Relaxed structures from a DFT study of an O vacancy in a stack of orthorhombic Hf0.5Zr0.5O2 between TiN(111) electrodes

They can include metastable forms and reference structures, such as a clean host or a free molecule. Learned potentials proposed many of the starting structures, and made any amorphous part.

A periodic cell (Hf36N60O144Ti80Zr36, net moment 0.1 μB), relaxed in r2SCAN:
356
Lattice="15.1531 0 0 0 10.5307 0 -2.4378 1.1262 24.9902" pbc="T T T"
Ti 11.773 0.084 0.001
Ti 8.749 0.152 0.001
Ti 1.094 2.753 0.043
Ti 4.078 2.848 0.024
Ti 10.155 2.767 0.019
Ti 1.094 8.026 0.042
Ti 4.095 8.114 0.016
Ti 10.232 8.091 0
Ti 2.661 0.172 0.083
Ti 2.651 5.431 0.074
N 7.176 1.086 1.05
N 10.215 6.298 1.002
N 1.109 1.022 1.145
N 10.249 1.022 1.089
N 4.148 1.081 1.127
N 13.252 1.053 1.096
N 2.595 3.674 1.143
N 5.64 3.722 1.076
N 8.687 3.698 1.063
N 11.722 3.665 1.067
N 14.737 3.667 1.102
N 1.109 6.29 1.142
N 4.138 6.342 1.124
N 7.169 6.345 1.065
N 13.236 6.297 1.074
N 2.599 8.941 1.147
N 8.688 8.941 1.069
N 11.74 8.918 1.097
N 14.751 8.937 1.126
N 5.649 8.983 1.097
Ti 10.212 4.583 2.244
Ti 8.687 7.188 2.229
Ti 2.616 1.946 2.34
Ti 8.682 1.931 2.269
Ti 11.735 1.93 2.276
Ti 14.742 1.917 2.325
Ti 5.65 1.956 2.272
Ti 13.241 4.537 2.278
Ti 1.112 4.554 2.33
Ti 4.137 4.573 2.326
Ti 7.176 4.557 2.256
Ti 2.614 7.207 2.341
Ti 5.654 7.226 2.265
Ti 11.73 7.192 2.265
Ti 14.742 7.175 2.326
Ti 1.099 9.826 2.333
Ti 4.151 9.838 2.325
Ti 7.177 9.83 2.264
Ti 10.211 9.835 2.304
Ti 13.243 9.8 2.298
N 5.66 0.198 3.516
N 8.702 0.18 3.505
N 11.729 0.169 3.534
N 7.179 2.816 3.499
N 10.213 2.806 3.51
N 13.232 2.804 3.545
N 8.701 5.444 3.487
N 11.721 5.433 3.51
N 5.657 5.456 3.512
N 7.186 8.078 3.5
N 10.214 8.061 3.508
N 13.227 8.063 3.55
N 2.616 0.17 3.573
N 14.742 0.173 3.57
N 1.099 2.804 3.578
N 4.133 2.809 3.557
N 2.616 5.433 3.575
N 14.74 5.433 3.561
N 1.098 8.068 3.578
N 4.136 8.07 3.553
Ti 7.192 1.029 4.716
Ti 8.706 3.691 4.711
Ti 7.178 6.311 4.705
Ti 10.207 6.335 4.744
Ti 8.698 8.952 4.721
Ti 1.113 1.043 4.843
Ti 4.131 1.048 4.792
Ti 13.207 1.029 4.803
Ti 10.21 1.064 4.759
Ti -0.416 3.69 4.787
Ti 2.633 3.692 4.829
Ti 5.649 3.675 4.759
Ti 11.71 3.688 4.783
Ti 1.121 6.309 4.837
Ti 4.131 6.305 4.8
Ti 13.202 6.294 4.788
Ti 11.711 8.948 4.797
Ti -0.414 8.956 4.798
Ti 2.634 8.95 4.823
Ti 5.664 8.952 4.757
N 5.702 1.943 5.939
N 8.701 1.921 5.93
N 10.207 4.539 5.935
N 7.192 4.576 5.873
N 5.673 7.205 5.934
N 8.695 7.182 5.928
N 10.195 9.81 5.939
N 7.184 9.866 5.908
N -0.433 1.923 6.008
N 2.641 1.898 6.016
N 11.72 1.954 5.97
N 4.161 4.539 5.996
N 1.105 4.567 6.007
N 13.183 4.592 6.002
N -0.438 7.189 5.996
N 2.632 7.165 6.001
N 11.712 7.215 5.968
N 1.094 9.829 6.009
N 4.163 9.814 5.962
N 13.173 9.858 6.011
Ti 7.229 2.865 7.015
Ti 5.733 5.427 7.008
Ti 8.687 5.393 7.044
Ti 7.198 8.118 6.991
Ti 5.651 10.737 7.026
Ti 1.097 2.819 7.145
Ti 4.217 2.789 7.148
Ti 10.217 2.763 7.117
Ti 13.253 2.868 7.104
Ti -0.461 5.425 7.116
Ti 11.634 5.501 7.091
Ti 10.21 8.039 7.115
Ti 1.085 8.082 7.145
Ti 4.2 8.093 7.116
Ti 13.24 8.129 7.097
Ti -0.488 10.688 7.132
Ti 8.696 10.686 7.053
Ti 11.617 10.775 7.111
Ti 2.657 5.379 7.178
Ti 2.678 10.621 7.175
O 5.823 9.013 8.135
O 5.849 3.683 8.193
O 7.166 6.356 8.16
O 1.217 1.113 8.351
O -0.553 3.528 8.442
O 8.711 3.624 8.435
O 1.159 6.402 8.367
O -0.578 8.781 8.441
O 4.241 0.933 8.488
O 9.927 1.028 8.495
O 9.957 6.274 8.467
O 8.706 8.825 8.461
Zr 2.68 2.272 9.55
Zr 10.465 4.484 9.572
Zr 0.742 4.731 9.584
Zr 2.618 7.557 9.575
Zr 10.46 9.765 9.572
Zr 0.713 9.993 9.581
Zr 8.095 1.857 9.728
Zr 13.116 1.724 9.828
Zr 4.931 4.436 9.84
Zr 13.095 7.027 9.829
Zr 8.102 7.116 9.779
Zr 4.833 9.66 9.787
O 6.665 0.6 10.614
O 6.646 3.178 10.724
O 11.736 3.199 10.704
O 6.657 5.845 10.701
O 6.612 8.444 10.703
O 11.71 8.468 10.714
O 11.709 0.565 10.824
O 11.706 5.832 10.814
O 1.781 0.729 11.006
O 1.382 3.28 10.98
O -0.812 5.562 11.037
O 1.769 5.989 11.037
O 1.315 8.563 11.025
O 9.176 0.507 11.087
O 9.201 3.13 11.123
O 9.175 5.777 11.075
O -0.81 10.812 11.078
O 4.01 2.913 11.158
O 9.17 8.38 11.184
O 3.95 8.166 11.255
O -1.113 2.806 11.443
O 13.994 8.053 11.485
O 4.386 10.705 11.598
O 4.394 5.426 11.653
Hf 7.737 9.751 11.937
Hf 5.535 1.805 12.002
Hf 10.571 1.847 12.049
Hf 12.909 4.415 12.034
Hf 7.752 4.476 11.964
Hf 5.512 7.086 12.022
Hf 10.581 7.109 12.067
Hf 12.895 9.685 12.058
Hf 0.483 1.796 12.206
Hf 2.708 4.451 12.176
Hf 0.468 7.066 12.222
Hf 2.705 9.709 12.161
O 6.895 0.671 13.24
O 11.897 0.624 13.32
O 6.463 3.303 13.259
O 11.521 3.268 13.286
O 6.898 5.938 13.27
O 11.905 5.887 13.31
O 11.511 8.534 13.299
O 6.458 8.576 13.255
O 1.433 3.17 13.473
O 1.77 5.8 13.504
O 1.427 8.435 13.496
O 1.769 11.072 13.492
O 8.858 3.997 13.746
O 9.526 1.368 13.796
O 9.529 6.626 13.8
O 8.84 9.274 13.758
O -0.608 1.284 13.922
O 4.535 1.413 13.908
O -1.253 3.976 13.863
O 3.777 3.956 13.938
O -0.608 6.546 13.937
O 4.538 6.686 13.94
O -1.261 9.247 13.884
O 3.771 9.235 13.947
Zr 7.837 2.246 14.565
Zr 12.893 2.209 14.622
Zr 10.513 4.843 14.595
Zr 5.461 4.874 14.56
Zr 7.833 7.515 14.561
Zr 12.895 7.48 14.628
Zr 5.454 10.137 14.556
Zr 10.497 10.113 14.598
Zr 2.84 2.171 14.73
Zr 2.834 7.443 14.739
Zr 0.394 4.795 14.764
Zr 0.4 10.066 14.759
O 6.487 3.494 15.845
O 6.478 8.756 15.847
O 6.866 0.848 15.851
O 11.881 0.854 15.902
O 11.525 3.483 15.877
O 6.873 6.111 15.86
O 11.883 6.116 15.892
O 11.52 8.751 15.879
O 1.767 0.862 16.014
O 1.435 3.484 16.036
O 1.767 6.129 16.023
O 1.428 8.753 16.046
O 8.88 2.824 16.341
O 8.875 8.089 16.34
O -1.223 2.809 16.407
O 4.446 5.433 16.366
O 9.502 5.434 16.378
O -1.232 8.069 16.42
O 4.444 10.703 16.362
O 9.492 10.709 16.379
O 3.83 2.812 16.457
O -0.62 5.441 16.498
O 3.825 8.082 16.464
O -0.622 10.709 16.495
Hf 5.509 1.896 17.104
Hf 10.516 1.903 17.142
Hf 7.833 4.525 17.13
Hf 5.505 7.16 17.099
Hf 10.518 7.171 17.129
Hf 7.824 9.795 17.126
Hf 2.809 4.544 17.223
Hf 12.863 4.522 17.171
Hf 2.81 9.809 17.223
Hf 12.859 9.79 17.174
Hf 0.421 1.899 17.264
Hf 0.421 7.165 17.273
O 6.505 3.237 18.403
O 11.508 3.269 18.438
O 6.832 5.881 18.43
O 11.86 5.901 18.444
O 6.49 8.507 18.418
O 11.506 8.528 18.435
O 6.83 11.147 18.44
O 1.747 5.819 18.529
O 1.749 11.089 18.521
O 11.853 11.161 18.458
O 1.44 3.192 18.593
O 1.443 8.458 18.598
O 4.442 1.351 18.79
O 4.438 6.618 18.777
O 9.474 1.39 18.884
O -1.262 3.985 18.916
O 3.83 3.963 18.926
O 8.839 3.998 18.923
O 9.475 6.638 18.865
O 3.827 9.235 18.934
O -1.263 9.254 18.918
O 8.837 9.268 18.888
O -0.622 1.352 19.009
O -0.62 6.618 19.017
Zr 7.835 2.229 19.741
Zr 12.866 2.247 19.725
Zr 5.454 4.873 19.669
Zr 10.481 4.896 19.698
Zr 7.838 7.48 19.704
Zr 12.861 7.516 19.722
Zr 5.443 10.15 19.686
Zr 10.465 10.15 19.71
Zr 2.88 2.166 19.777
Zr 0.382 4.814 19.796
Zr 2.893 7.43 19.781
Zr 0.386 10.08 19.789
O 1.699 0.956 21.041
O 6.431 3.552 20.998
O 11.412 3.547 21.06
O 4.198 5.781 21.111
O 1.705 6.219 21.056
O 6.766 6.154 21.099
O 11.879 6.177 21.065
O 6.423 8.791 21.062
O 11.44 8.821 21.057
O 4.182 11.042 21.13
O 6.735 11.432 21.101
O 11.901 11.447 21.091
O 1.407 3.595 21.244
O 1.397 8.858 21.245
O 8.92 8.206 21.332
O -1.264 2.978 21.411
O 3.868 3.093 21.429
O 9.399 5.625 21.378
O -1.256 8.241 21.41
O 3.86 8.343 21.436
O 9.415 10.915 21.366
O 8.845 2.93 21.474
O -0.718 5.525 21.491
O -0.704 10.792 21.491
Hf 7.889 9.804 22.122
Hf 0.282 1.942 22.178
Hf 5.331 2.001 22.218
Hf 7.874 4.619 22.169
Hf 2.848 4.743 22.234
Hf 0.274 7.193 22.191
Hf 5.347 7.232 22.218
Hf 2.829 9.973 22.223
Hf 10.485 2.014 22.268
Hf 12.79 4.642 22.278
Hf 10.467 7.264 22.277
Hf 12.813 9.893 22.261
O 12.203 3.039 23.625
O 4.606 5.685 23.608
O 11.078 5.655 23.59
O 12.226 8.313 23.626
O 10.974 10.95 23.627
O 4.739 11.067 23.645
O 6.349 3.056 23.661
O 1.629 5.753 23.668
O 1.627 11.033 23.657
O 7.77 11.003 23.768
O 0.202 3.054 23.856
O 0.213 8.331 23.857
Ti 10.783 3.931 24.92
Ti 4.728 4.016 24.92
Ti 9.313 6.507 24.915
Ti 6.197 6.58 24.922
Ti 10.84 9.203 24.937
Ti 4.683 9.284 24.919
Ti 3.21 1.302 24.983
Ti 12.325 1.297 24.967
Ti 3.223 6.595 24.966
Ti 12.341 6.569 24.955

A periodic cell (Hf36N60O144Ti80Zr36, net moment 1.2 μB), relaxed in HSE06:
356
Lattice="15.1531 0 0 0 10.5307 0 -2.4378 1.1262 24.9902" pbc="T T T"
Ti 5.691 0.147 0.04
Ti 11.761 0.106 0.004
Ti 8.791 0.198 0.043
Ti 1.112 2.781 0.018
Ti 4.133 2.841 0.03
Ti 10.17 2.763 0.042
Ti 2.653 5.412 0.046
Ti 5.691 5.449 0.029
Ti 1.125 8.057 0.021
Ti 4.152 8.116 0.026
Ti 10.27 8.082 0.03
Ti 2.666 0.165 0.06
N 1.126 1.011 1.143
N 10.285 1.034 1.128
N 13.266 1.048 1.104
N 4.195 1.068 1.135
N 7.192 1.094 1.073
N 5.655 3.717 1.097
N 8.717 3.703 1.09
N 11.739 3.666 1.096
N 14.775 3.652 1.119
N 1.126 6.281 1.138
N 4.178 6.337 1.131
N 10.244 6.304 1.051
N 13.246 6.296 1.091
N 7.194 6.354 1.086
N 8.712 8.95 1.091
N 11.776 8.918 1.111
N 14.788 8.916 1.145
N 5.67 8.969 1.119
N 2.623 3.669 1.164
N 2.635 8.934 1.165
Ti 7.186 4.54 2.235
Ti 13.282 4.542 2.246
Ti 8.734 7.169 2.249
Ti 2.647 1.903 2.32
Ti 8.73 1.912 2.27
Ti 11.718 1.941 2.289
Ti 14.769 1.929 2.307
Ti 5.686 2.014 2.293
Ti 4.187 4.58 2.316
Ti 10.257 4.608 2.261
Ti 2.646 7.157 2.318
Ti 11.724 7.201 2.297
Ti 14.758 7.178 2.307
Ti 5.706 7.28 2.287
Ti 4.196 9.834 2.309
Ti 7.167 9.817 2.263
Ti 13.291 9.804 2.263
Ti 10.239 9.862 2.316
Ti 1.14 4.532 2.379
Ti 1.107 9.781 2.358
N 5.679 0.197 3.52
N 8.726 0.189 3.513
N 11.754 0.171 3.541
N 7.202 2.815 3.507
N 10.235 2.804 3.525
N 13.258 2.799 3.538
N 11.75 5.429 3.52
N 5.679 5.458 3.513
N 8.728 5.451 3.49
N 7.213 8.075 3.518
N 10.242 8.06 3.515
N 13.26 8.06 3.548
N 2.643 0.17 3.554
N 14.777 0.173 3.563
N 1.133 2.797 3.569
N 4.161 2.814 3.557
N 2.646 5.439 3.562
N 14.774 5.424 3.555
N 1.136 8.062 3.569
N 4.164 8.067 3.554
Ti 7.223 1.015 4.7
Ti 8.705 3.712 4.699
Ti 7.197 6.276 4.711
Ti 8.713 8.948 4.708
Ti 4.144 1.03 4.794
Ti 13.207 0.995 4.791
Ti 1.144 1.079 4.824
Ti 10.229 1.087 4.81
Ti -0.391 3.678 4.791
Ti 2.663 3.722 4.766
Ti 5.679 3.671 4.796
Ti 11.745 3.656 4.776
Ti 1.157 6.35 4.828
Ti 4.125 6.294 4.794
Ti 13.209 6.261 4.778
Ti 10.245 6.365 4.779
Ti -0.395 8.947 4.802
Ti 11.749 8.92 4.787
Ti 2.682 8.996 4.781
Ti 5.702 8.951 4.798
N 7.215 4.567 5.843
N 5.731 1.934 5.929
N 8.705 1.942 5.916
N 10.229 4.537 5.933
N 5.69 7.191 5.931
N 8.707 7.171 5.929
N 4.18 9.811 5.944
N 10.223 9.795 5.94
N 7.201 9.884 5.895
N -0.408 1.926 5.98
N 2.67 1.89 5.997
N 11.767 1.941 5.954
N 4.186 4.547 5.988
N 1.14 4.569 5.97
N 13.218 4.58 5.983
N -0.412 7.187 5.969
N 2.665 7.161 5.989
N 11.76 7.206 5.952
N 1.127 9.83 5.966
N 13.208 9.849 5.987
Ti 7.263 2.9 7.003
Ti 5.788 5.417 6.982
Ti 8.669 5.362 7.034
Ti 7.246 8.134 6.981
Ti 5.65 10.743 6.996
Ti 8.683 10.693 7.035
Ti 10.258 2.74 7.103
Ti 1.147 2.827 7.139
Ti 4.217 2.789 7.132
Ti 13.284 2.858 7.077
Ti -0.408 5.429 7.089
Ti 11.68 5.492 7.074
Ti 10.259 7.998 7.112
Ti 1.123 8.087 7.13
Ti 4.21 8.104 7.092
Ti 13.278 8.124 7.066
Ti -0.429 10.696 7.094
Ti 11.674 10.766 7.096
Ti 2.676 5.304 7.202
Ti 2.696 10.55 7.194
O 5.839 9.016 8.121
O 5.863 3.683 8.178
O 7.202 6.348 8.158
O 1.252 1.11 8.322
O 1.198 6.404 8.343
O -0.503 3.55 8.377
O 8.742 3.624 8.414
O 9.99 6.258 8.412
O -0.526 8.819 8.369
O 4.238 0.927 8.456
O 9.861 1.021 8.478
O 8.758 8.801 8.476
Zr 2.675 2.291 9.524
Zr 10.486 4.492 9.522
Zr 10.497 9.781 9.53
Zr 0.731 4.746 9.556
Zr 2.607 7.583 9.555
Zr 0.706 10.012 9.553
Zr 8.072 1.852 9.748
Zr 13.056 1.694 9.813
Zr 4.914 4.427 9.81
Zr 13.039 6.988 9.824
Zr 8.064 7.136 9.8
Zr 4.814 9.662 9.75
O 6.666 0.62 10.634
O 6.626 3.19 10.726
O 11.693 3.177 10.701
O 6.642 5.867 10.716
O 11.661 8.441 10.705
O 6.595 8.456 10.711
O 11.678 0.548 10.847
O 11.675 5.811 10.831
O 1.741 0.748 10.991
O 1.368 3.297 10.951
O -0.85 5.556 11.008
O 9.151 5.766 11.027
O 1.728 6.009 11.019
O 1.3 8.579 10.996
O -0.849 10.807 11.04
O 4.004 2.926 11.127
O 9.159 3.099 11.129
O 9.158 11.022 11.059
O 3.947 8.18 11.214
O 9.116 8.341 11.232
O 14.013 2.798 11.39
O 13.97 8.048 11.418
O 4.361 10.723 11.542
O 4.361 5.451 11.588
Hf 5.509 1.808 12.009
Hf 12.886 4.393 12.027
Hf 7.74 4.48 11.969
Hf 5.485 7.088 12.031
Hf 12.874 9.667 12.049
Hf 7.727 9.75 11.958
Hf 10.541 1.836 12.065
Hf 2.692 4.468 12.146
Hf 10.549 7.093 12.082
Hf 2.692 9.725 12.13
Hf 0.452 1.811 12.185
Hf 0.437 7.082 12.203
O 6.851 0.656 13.26
O 11.521 3.239 13.295
O 6.461 3.289 13.271
O 6.855 5.92 13.286
O 11.862 5.857 13.324
O 11.51 8.505 13.304
O 6.453 8.56 13.272
O 11.857 11.127 13.334
O 1.428 3.169 13.451
O 1.734 5.8 13.487
O 1.422 8.434 13.473
O 1.735 11.07 13.475
O 8.855 3.983 13.743
O 9.483 1.351 13.796
O -1.25 3.95 13.839
O 9.485 6.606 13.8
O 8.831 9.264 13.778
O -0.646 1.269 13.891
O 4.49 1.393 13.892
O 3.777 3.95 13.902
O -0.65 6.533 13.905
O 4.491 6.662 13.921
O -1.256 9.218 13.852
O 3.771 9.226 13.914
Zr 7.816 2.247 14.58
Zr 12.88 2.201 14.632
Zr 10.488 4.837 14.611
Zr 5.435 4.871 14.577
Zr 7.813 7.514 14.579
Zr 12.879 7.472 14.638
Zr 5.427 10.134 14.575
Zr 10.473 10.11 14.615
Zr 2.816 2.18 14.714
Zr 0.373 4.801 14.745
Zr 2.81 7.451 14.725
Zr 0.381 10.071 14.739
O 6.836 0.862 15.866
O 11.852 0.862 15.908
O 6.472 3.503 15.855
O 11.513 3.49 15.881
O 6.841 6.124 15.873
O 11.854 6.125 15.898
O 6.463 8.765 15.858
O 11.507 8.758 15.882
O 1.746 0.867 15.996
O 1.416 3.491 16.015
O 1.745 6.134 16.006
O 1.41 8.759 16.025
O 8.863 2.832 16.338
O 8.856 8.093 16.345
O -1.241 2.813 16.394
O 3.812 2.818 16.433
O 4.422 5.438 16.363
O 9.476 5.439 16.377
O -1.249 8.074 16.404
O 3.806 8.086 16.442
O 4.42 10.707 16.361
O 9.468 10.714 16.382
O -0.645 5.447 16.469
O -0.647 10.713 16.463
Hf 5.478 1.898 17.125
Hf 7.814 4.528 17.149
Hf 5.477 7.163 17.119
Hf 10.495 7.171 17.146
Hf 7.804 9.798 17.147
Hf 10.492 1.904 17.159
Hf 2.785 4.543 17.22
Hf 12.848 4.524 17.18
Hf 2.785 9.808 17.222
Hf 12.843 9.792 17.181
Hf 0.401 1.897 17.256
Hf 0.4 7.164 17.265
O 6.497 3.23 18.42
O 11.505 3.262 18.449
O 6.795 5.873 18.45
O 6.484 8.499 18.434
O 11.503 8.521 18.445
O 1.713 5.818 18.522
O 11.826 5.892 18.456
O 1.713 11.088 18.514
O 6.789 11.139 18.462
O 11.818 11.154 18.467
O 1.435 3.19 18.581
O 1.438 8.457 18.585
O 4.402 1.347 18.805
O 4.401 6.614 18.791
O 9.437 1.382 18.894
O -1.263 3.977 18.913
O 3.822 3.961 18.919
O 8.833 3.993 18.931
O 9.44 6.63 18.875
O -1.265 9.244 18.912
O 3.819 9.234 18.93
O 8.83 9.264 18.902
O -0.657 1.345 18.991
O -0.654 6.613 19
Zr 12.855 2.251 19.737
Zr 5.427 4.874 19.69
Zr 10.46 4.9 19.717
Zr 7.822 7.486 19.724
Zr 12.85 7.522 19.736
Zr 5.412 10.155 19.711
Zr 10.444 10.16 19.73
Zr 2.852 2.18 19.786
Zr 7.817 2.237 19.765
Zr 0.361 4.824 19.797
Zr 2.864 7.44 19.785
Zr 0.36 10.092 19.788
O 1.67 0.96 21.038
O 6.425 3.565 21.01
O 11.406 3.562 21.063
O 4.188 5.772 21.138
O 1.681 6.226 21.052
O 6.749 6.163 21.107
O 11.858 6.192 21.069
O 6.415 8.803 21.069
O 11.427 8.834 21.06
O 6.719 11.442 21.12
O 11.877 11.463 21.085
O 1.398 3.599 21.227
O 1.383 8.86 21.223
O 4.169 11.035 21.162
O 8.905 8.209 21.348
O -1.277 2.977 21.416
O 3.856 3.087 21.42
O 9.392 5.63 21.395
O -1.276 8.239 21.418
O 3.846 8.338 21.427
O 9.405 10.913 21.388
O 8.839 2.935 21.477
O -0.735 5.525 21.475
O -0.728 10.79 21.473
Hf 7.88 9.81 22.147
Hf 0.252 1.931 22.201
Hf 7.87 4.625 22.186
Hf 2.823 4.734 22.239
Hf 0.247 7.192 22.205
Hf 5.327 7.234 22.24
Hf 2.795 9.964 22.222
Hf 5.31 2.005 22.255
Hf 10.489 2.03 22.297
Hf 12.776 4.652 22.296
Hf 10.468 7.281 22.299
Hf 12.786 9.911 22.289
O 12.173 3.046 23.621
O 4.626 5.699 23.642
O 11.098 5.677 23.61
O 12.177 8.309 23.621
O 11.044 10.95 23.623
O 6.373 3.052 23.679
O 1.66 5.769 23.676
O 1.663 11.044 23.666
O 4.776 11.075 23.684
O 7.773 10.993 23.803
O 0.264 3.073 23.869
O 0.269 8.335 23.874
Ti 10.778 3.907 24.943
Ti 4.737 4.035 24.936
Ti 9.318 6.51 24.95
Ti 6.247 6.605 24.93
Ti 12.376 1.251 24.978
Ti 12.386 6.523 24.976
Ti 10.873 9.175 24.986
Ti 4.713 9.303 24.954
